Relaxed structures: P-3m1 CaCd2As2(10-11) on P-3m1 SrMg2As2(10-11)

1 cell of CaCd2As2(10-11) on 1 of SrMg2As2(10-11), with [1-210] along [1-210]; the film is strained by +2.6% and +0.1% in the plane and −0.6% along its normal. The learned potential PET-MAD placed the film on the substrate, for up to three pairs of terminations. DFT then relaxed up to 6 Å on each side of the interface, with the rest of the substrate held and the rest of the film rigid, and the same atoms of each slab alone.

The interface (26 As, 7 Ca, 14 Cd, 12 Mg and 6 Sr atoms), relaxed in r2SCAN+rVV10:
65
Lattice="4.402 0 0 -2.201 8.3142 0 0 0 56" pbc="T T F"
Mg 2.199 4.292 7.311
As -0.001 5.594 7.723
Sr 2.199 7.932 7.99
As 2.199 1.861 8.223
Mg -0.001 3.102 9.061
Mg -0.001 6.01 10.369
As 2.199 7.331 11.117
Sr 2.199 1.328 11.39
As -0.001 3.625 11.659
Mg 2.201 4.927 12.38
Mg 2.201 7.78 13.768
As 2.201 0.765 14.528
Sr 0 3.07 14.768
As 2.201 5.376 15.009
Mg 0 6.675 15.768
Mg 2.201 1.213 17.156
As 0 2.513 17.916
Sr 2.201 4.818 18.156
As 0 7.124 18.397
Mg 0 0.109 19.156
Mg 0 2.961 20.544
As 2.202 4.261 21.293
Sr 0 6.569 21.527
As -0.001 0.556 21.777
Mg 2.201 1.851 22.546
Mg 2.202 4.695 23.919
As 0.002 6.003 24.627
Sr 2.202 8.309 24.916
As 2.201 2.302 25.181
Mg 0.001 3.603 25.912
Cd 0.003 6.51 27.289
As 2.205 7.94 27.994
Ca 2.203 1.786 28.248
As 0.001 3.945 28.527
Cd 2.202 5.355 29.244
Cd 0.004 0.046 30.637
As 2.205 1.484 31.256
Ca 0.003 3.637 31.57
As 2.202 5.793 31.897
Cd 0.002 7.225 32.573
Cd 2.205 1.886 33.908
As 0.004 3.293 34.587
Ca 2.204 5.474 34.913
As 0.002 7.653 35.24
Cd 0.002 0.746 35.915
Cd 0.004 3.722 37.25
As 2.205 5.129 37.929
Ca 0.003 7.31 38.255
As 0.002 1.175 38.581
Cd 2.203 2.582 39.256
Cd 2.205 5.557 40.592
As 0.004 6.964 41.27
Ca 0.003 0.831 41.596
As 2.203 3.01 41.923
Cd 0.002 4.417 42.598
Cd 0.004 7.393 43.934
As 0.003 0.497 44.571
Ca 2.202 2.69 44.941
As 0.002 4.857 45.239
Cd 2.204 6.299 45.975
Cd 0.003 1.133 47.146
As 2.202 2.373 48.071
Ca 0.001 4.503 48.178
As 2.205 6.595 48.643
Cd 0.006 8.062 48.722

The strained slab of P-3m1 CaCd2As2(10-11) alone (14 As, 7 Ca and 14 Cd atoms), relaxed in r2SCAN+rVV10:
35
Lattice="4.402 0 0 -2.201 8.3142 0 0 0 34.56" pbc="T T F"
Cd 0.006 6.567 6.791
As 2.207 8.039 6.871
Ca 2.206 1.813 7.364
As 0.004 3.955 7.427
Cd 2.206 5.171 8.375
Cd 0.008 0.001 9.554
As 2.21 1.452 10.292
Ca 0.006 3.616 10.595
As 2.207 5.805 10.956
Cd 0.007 7.23 11.602
Cd 2.21 1.891 12.938
As 0.009 3.298 13.616
Ca 2.209 5.479 13.942
As 0.007 7.658 14.269
Cd 0.007 0.751 14.944
Cd 0.009 3.727 16.28
As 2.21 5.134 16.958
Ca 0.008 7.315 17.284
As 0.007 1.18 17.611
Cd 2.208 2.587 18.286
Cd 2.21 5.562 19.621
As 0.009 6.969 20.3
Ca 0.008 0.836 20.626
As 2.208 3.015 20.953
Cd 0.007 4.422 21.628
Cd 0.009 7.398 22.963
As 0.008 0.502 23.6
Ca 2.208 2.695 23.971
As 0.008 4.862 24.269
Cd 2.209 6.304 25.004
Cd 0.008 1.138 26.176
As 2.208 2.378 27.1
Ca 0.006 4.508 27.207
As 2.211 6.6 27.672
Cd 0.011 8.067 27.751
